Relaxed structures from a DFT study of HCO adsorbed on Mo(110) precovered with 2.7 CH2CHCH2 per nm²

They can include metastable forms and reference structures, such as a clean host or a free molecule. Learned potentials proposed many of the starting structures, and made any amorphous part.

A slab (C10H16Mo64O), relaxed in rev-vdW-DF2 with the first 32 atoms held:
91
Lattice="10.9074 0 0 -3.6358 10.2836 0 0 0 22.5" pbc="T T F"
Mo 0 0 6
Mo 2.727 0 6
Mo 5.454 0 6
Mo 8.181 0 6
Mo -0.909 2.571 6
Mo 1.818 2.571 6
Mo 4.545 2.571 6
Mo 7.272 2.571 6
Mo -1.818 5.142 6
Mo 0.909 5.142 6
Mo 3.636 5.142 6
Mo 6.363 5.142 6
Mo -2.727 7.713 6
Mo 0 7.713 6
Mo 2.727 7.713 6
Mo 5.454 7.713 6
Mo 0.909 1.285 8.226
Mo 3.636 1.285 8.226
Mo 6.363 1.285 8.226
Mo 9.089 1.285 8.226
Mo 0 3.856 8.226
Mo 2.727 3.856 8.226
Mo 5.454 3.856 8.226
Mo 8.181 3.856 8.226
Mo -0.909 6.427 8.226
Mo 1.818 6.427 8.226
Mo 4.545 6.427 8.226
Mo 7.272 6.427 8.226
Mo -1.818 8.998 8.226
Mo 0.909 8.998 8.226
Mo 3.636 8.998 8.226
Mo 6.363 8.998 8.226
Mo 1.814 2.553 10.446
Mo 4.543 2.566 10.447
Mo -0.002 7.757 10.427
Mo 2.736 0.013 10.464
Mo 5.46 0.009 10.476
Mo 7.27 2.548 10.461
Mo 9.986 2.585 10.462
Mo 0.904 5.145 10.457
Mo 3.638 5.125 10.454
Mo 6.37 5.139 10.493
Mo 9.083 5.142 10.489
Mo -2.706 7.697 10.471
Mo 2.737 7.709 10.451
Mo 5.469 7.71 10.464
Mo 4.537 10.275 10.474
Mo 7.272 10.28 10.489
Mo 0.873 1.34 12.596
Mo 3.631 1.292 12.641
Mo 6.322 1.375 12.649
Mo -0.02 3.832 12.612
Mo 5.47 3.822 12.62
Mo 2.694 3.884 12.619
Mo 1.79 6.443 12.565
Mo 6.394 8.91 12.613
Mo 0.966 8.963 12.621
Mo 3.646 9.007 12.637
Mo 9.073 1.24 12.74
Mo 8.216 3.831 12.71
Mo 4.547 6.366 12.731
Mo -0.8 6.482 12.663
Mo 7.266 6.454 12.664
Mo -1.8 9.048 12.732
C -1.269 4.996 14.143
O 8.233 5.247 14.25
C 2.171 0.472 14.376
C 2.925 5.52 14.355
C 5.103 9.78 14.383
C -0.497 8.475 14.548
H 3.182 0.962 14.642
C 7.77 1.77 14.588
H 2.756 4.403 14.614
C 5.359 5.214 14.6
H 4.084 9.305 14.643
H 6.738 1.312 14.737
H 5.17 4.093 14.704
H 0.544 8.914 14.701
H 1.365 1.141 14.782
H 2.049 6.086 14.772
H 5.898 9.102 14.796
C 8.864 0.866 14.887
C 4.197 6.021 14.875
C -1.584 9.383 14.873
H -0.534 7.489 15.037
H 7.802 2.745 15.095
H -0.871 4.699 15.132
H 6.283 5.489 15.116
H 9.648 1.13 15.6
H 4.222 6.844 15.595
H -2.361 9.11 15.59

A slab (C10H16Mo64O), relaxed in rev-vdW-DF2 with the first 32 atoms held:
91
Lattice="10.9074 0 0 -3.6358 10.2836 0 0 0 22.5" pbc="T T F"
Mo 0 0 6
Mo 2.727 0 6
Mo 5.454 0 6
Mo 8.181 0 6
Mo -0.909 2.571 6
Mo 1.818 2.571 6
Mo 4.545 2.571 6
Mo 7.272 2.571 6
Mo -1.818 5.142 6
Mo 0.909 5.142 6
Mo 3.636 5.142 6
Mo 6.363 5.142 6
Mo -2.727 7.713 6
Mo 0 7.713 6
Mo 2.727 7.713 6
Mo 5.454 7.713 6
Mo 0.909 1.285 8.226
Mo 3.636 1.285 8.226
Mo 6.363 1.285 8.226
Mo 9.089 1.285 8.226
Mo 0 3.856 8.226
Mo 2.727 3.856 8.226
Mo 5.454 3.856 8.226
Mo 8.181 3.856 8.226
Mo -0.909 6.427 8.226
Mo 1.818 6.427 8.226
Mo 4.545 6.427 8.226
Mo 7.272 6.427 8.226
Mo -1.818 8.998 8.226
Mo 0.909 8.998 8.226
Mo 3.636 8.998 8.226
Mo 6.363 8.998 8.226
Mo 1.803 2.544 10.384
Mo 7.25 2.571 10.427
Mo 0 7.703 10.441
Mo 5.477 7.718 10.427
Mo 8.187 0 10.484
Mo 4.548 2.566 10.484
Mo 9.99 2.563 10.46
Mo 0.909 5.144 10.488
Mo 6.365 5.146 10.486
Mo 9.088 5.128 10.459
Mo 3.646 5.161 10.466
Mo -2.724 7.72 10.496
Mo 2.736 7.709 10.487
Mo -3.626 10.274 10.474
Mo -0.905 10.275 10.484
Mo 1.804 10.281 10.461
Mo 0.902 1.311 12.632
Mo 3.592 1.365 12.642
Mo 9.068 1.37 12.585
Mo 2.723 3.802 12.631
Mo 0.102 3.85 12.618
Mo 5.423 3.894 12.65
Mo 8.188 3.865 12.617
Mo 7.203 6.436 12.603
Mo 3.691 9.006 12.557
Mo 6.362 1.278 12.723
Mo -0.909 6.401 12.729
Mo 4.578 6.418 12.689
Mo 1.818 6.466 12.691
Mo -1.747 8.952 12.669
Mo 0.93 8.99 12.653
Mo 6.403 9.06 12.769
C 3.676 4.843 14.195
O 3.255 6.194 14.298
C 10.34 0.615 14.372
C 8.51 5.433 14.36
C 2.408 9.831 14.369
C 0.076 5.341 14.532
H 0.434 1.136 14.63
C 5.068 1.827 14.551
H 8.434 4.304 14.604
H 1.397 9.339 14.638
H 4.023 1.397 14.716
H 0.029 4.206 14.678
C 7.777 8.706 14.652
H 9.526 1.277 14.773
H 7.59 5.894 14.795
H -2.133 9.244 14.751
H 3.212 9.172 14.785
C 6.155 0.919 14.866
C -1.159 6.031 14.864
C 6.637 9.545 14.911
H 0.976 5.706 15.046
H 5.127 2.802 15.054
H 4.083 4.515 15.169
H 7.801 7.767 15.204
H 6.933 1.19 15.585
H -1.175 6.832 15.607
H 5.865 9.261 15.63

A slab (C10H16Mo64O), relaxed in rev-vdW-DF2 with the first 32 atoms held:
91
Lattice="10.9074 0 0 -3.6358 10.2836 0 0 0 22.5" pbc="T T F"
Mo 0 0 6
Mo 2.727 0 6
Mo 5.454 0 6
Mo 8.181 0 6
Mo -0.909 2.571 6
Mo 1.818 2.571 6
Mo 4.545 2.571 6
Mo 7.272 2.571 6
Mo -1.818 5.142 6
Mo 0.909 5.142 6
Mo 3.636 5.142 6
Mo 6.363 5.142 6
Mo -2.727 7.713 6
Mo 0 7.713 6
Mo 2.727 7.713 6
Mo 5.454 7.713 6
Mo 0.909 1.285 8.226
Mo 3.636 1.285 8.226
Mo 6.363 1.285 8.226
Mo 9.089 1.285 8.226
Mo 0 3.856 8.226
Mo 2.727 3.856 8.226
Mo 5.454 3.856 8.226
Mo 8.181 3.856 8.226
Mo -0.909 6.427 8.226
Mo 1.818 6.427 8.226
Mo 4.545 6.427 8.226
Mo 7.272 6.427 8.226
Mo -1.818 8.998 8.226
Mo 0.909 8.998 8.226
Mo 3.636 8.998 8.226
Mo 6.363 8.998 8.226
Mo 1.812 2.553 10.443
Mo 7.274 2.57 10.429
Mo 5.476 7.704 10.448
Mo -0.016 7.763 10.416
Mo 2.74 0.024 10.459
Mo 8.173 0.007 10.487
Mo 4.556 2.547 10.489
Mo 9.995 2.575 10.463
Mo 3.639 5.127 10.46
Mo 6.364 5.139 10.498
Mo 9.083 5.144 10.48
Mo 0.909 5.151 10.461
Mo 2.749 7.712 10.469
Mo 8.185 7.691 10.477
Mo -3.622 10.272 10.49
Mo 1.818 10.279 10.466
Mo 0.839 1.325 12.615
Mo 3.569 1.301 12.63
Mo -0.042 3.834 12.613
Mo 5.466 3.812 12.634
Mo 2.686 3.873 12.621
Mo 1.759 6.452 12.574
Mo 3.697 8.938 12.599
Mo 0.974 9.034 12.619
Mo 6.358 8.998 12.636
Mo 9.072 1.251 12.657
Mo 8.206 3.834 12.678
Mo 7.277 6.441 12.661
Mo -0.777 6.471 12.653
Mo -1.761 8.986 12.717
Mo 6.359 1.332 12.754
Mo 4.546 6.36 12.76
C -1.303 5.055 14.152
O 8.182 5.179 14.253
C 1.904 0.339 14.429
C 2.889 5.506 14.361
C 2.546 9.862 14.383
C 7.708 8.566 14.546
H 0.992 1.012 14.647
C 7.734 1.54 14.638
H 2.703 4.386 14.605
C 5.304 5.141 14.634
H 3.432 9.163 14.629
H 5.079 4.026 14.712
H 6.781 9.213 14.712
H 8.609 0.837 14.785
H 2.011 6.071 14.775
H 1.624 9.403 14.822
H 2.799 0.811 14.895
C 6.427 0.94 14.892
C 4.162 5.972 14.906
C -1.946 9.241 14.877
H -0.889 4.726 15.123
H 7.591 7.603 15.062
H 7.896 2.491 15.161
H 6.233 5.376 15.159
H 5.741 1.388 15.613
H 4.198 6.786 15.633
H -1.254 8.781 15.585

A slab (C10H16Mo64O), relaxed in rev-vdW-DF2 with the first 32 atoms held:
91
Lattice="10.9074 0 0 -3.6358 10.2836 0 0 0 22.5" pbc="T T F"
Mo 0 0 6
Mo 2.727 0 6
Mo 5.454 0 6
Mo 8.181 0 6
Mo -0.909 2.571 6
Mo 1.818 2.571 6
Mo 4.545 2.571 6
Mo 7.272 2.571 6
Mo -1.818 5.142 6
Mo 0.909 5.142 6
Mo 3.636 5.142 6
Mo 6.363 5.142 6
Mo -2.727 7.713 6
Mo 0 7.713 6
Mo 2.727 7.713 6
Mo 5.454 7.713 6
Mo 0.909 1.285 8.226
Mo 3.636 1.285 8.226
Mo 6.363 1.285 8.226
Mo 9.089 1.285 8.226
Mo 0 3.856 8.226
Mo 2.727 3.856 8.226
Mo 5.454 3.856 8.226
Mo 8.181 3.856 8.226
Mo -0.909 6.427 8.226
Mo 1.818 6.427 8.226
Mo 4.545 6.427 8.226
Mo 7.272 6.427 8.226
Mo -1.818 8.998 8.226
Mo 0.909 8.998 8.226
Mo 3.636 8.998 8.226
Mo 6.363 8.998 8.226
Mo 1.8 2.553 10.44
Mo 2.723 7.72 10.442
Mo 2.742 0.004 10.462
Mo 5.46 0.01 10.453
Mo 8.172 0.003 10.463
Mo 4.539 2.577 10.451
Mo 7.265 2.557 10.466
Mo 9.976 2.593 10.466
Mo 0.874 5.145 10.459
Mo 6.38 5.134 10.49
Mo 9.075 5.141 10.487
Mo 3.619 5.151 10.467
Mo -2.701 7.686 10.466
Mo 0.02 7.733 10.454
Mo 5.48 7.721 10.455
Mo 7.269 10.282 10.487
Mo 3.626 1.236 12.605
Mo 0.866 1.351 12.596
Mo 6.302 1.371 12.636
Mo -0.052 3.844 12.609
Mo 2.704 3.899 12.622
Mo 4.612 6.439 12.588
Mo 0.977 8.946 12.61
Mo 6.42 8.932 12.606
Mo 3.637 9.063 12.593
Mo 9.087 1.244 12.741
Mo 5.359 3.819 12.653
Mo 8.139 3.814 12.71
Mo 1.931 6.403 12.733
Mo 7.259 6.428 12.681
Mo -0.792 6.507 12.668
Mo -1.82 9.037 12.734
C -1.365 5.024 14.124
O 8.132 5.242 14.26
C 2.176 0.449 14.372
C 5.102 9.813 14.367
C -0.501 8.448 14.527
H 3.204 0.899 14.622
C 7.783 1.811 14.564
C 3.745 3.953 14.585
C 3.25 6.439 14.565
H 4.076 9.357 14.616
H 6.747 1.359 14.713
C 2.787 5.066 14.746
H 4.378 6.545 14.684
H 0.538 8.899 14.68
H 1.389 1.131 14.791
H 4.812 4.261 14.79
H 5.888 9.124 14.779
C 8.871 0.897 14.877
C -1.588 9.358 14.866
H -0.531 7.464 15.023
H 7.815 2.785 15.074
H -0.953 4.695 15.098
H 3.515 3.064 15.183
H 2.787 7.218 15.185
H 1.932 4.894 15.407
H 9.646 1.154 15.602
H -2.353 9.088 15.597
